Relaxed crystal structures

Li4Ti3O8 (F222), relaxed in r2SCAN:
{"group": "F222", "cell": {"a": 8.584, "b": 5.722, "c": 11.436}, "sites": [["Ti", "4a", 0, 0, 0], ["Ti", "8h", 0.25, 0.25, 0.6238], ["Li", "8g", 0, 0, 0.2611], ["Li", "8h", 0.25, 0.25, 0.1338], ["O", "8e", 0.232, 0, 0], ["O", "8i", 0.25, 0.9817, 0.25], ["O", "16k", 0.9733, 0.2335, 0.1207]]}

Li5Ti3O8 (F222), relaxed in r2SCAN:
{"group": "F222", "cell": {"a": 8.421, "b": 5.812, "c": 11.57}, "sites": [["Ti", "4a", 0, 0, 0], ["Ti", "8h", 0.25, 0.25, 0.6313], ["Li", "4b", 0, 0, 0.5], ["Li", "8g", 0, 0, 0.2549], ["Li", "8h", 0.25, 0.25, 0.1346], ["O", "8e", 0.2341, 0, 0], ["O", "8i", 0.25, 0.9919, 0.25], ["O", "16k", 0.9809, 0.2404, 0.1182]]}

Li3Ti3O7 (R3), relaxed in r2SCAN:
{"group": "R3", "cell": {"a": 7.7, "c": 7.204}, "sites": [["Ti", "9b", 0.7461, 0.8077, 0.6667], ["Li", "9b", 0.2198, 0.1826, 0.3169], ["O", "3a", 0, 0, 0.5202], ["O", "9b", 0.2201, 0.967, 0.1726], ["O", "9b", 0.8092, 0.0581, 0.813]]}

BeTiO3 (Fddd), relaxed in r2SCAN:
{"group": "Fddd", "origin": 1, "cell": {"a": 8.123, "b": 5.404, "c": 16.788}, "sites": [["Ti", "16g", 0, 0, 0.0867], ["Be", "16e", 0.3565, 0, 0], ["O", "16f", 0, 0.2716, 0], ["O", "32h", 0.235, 0.0124, 0.0793]]}
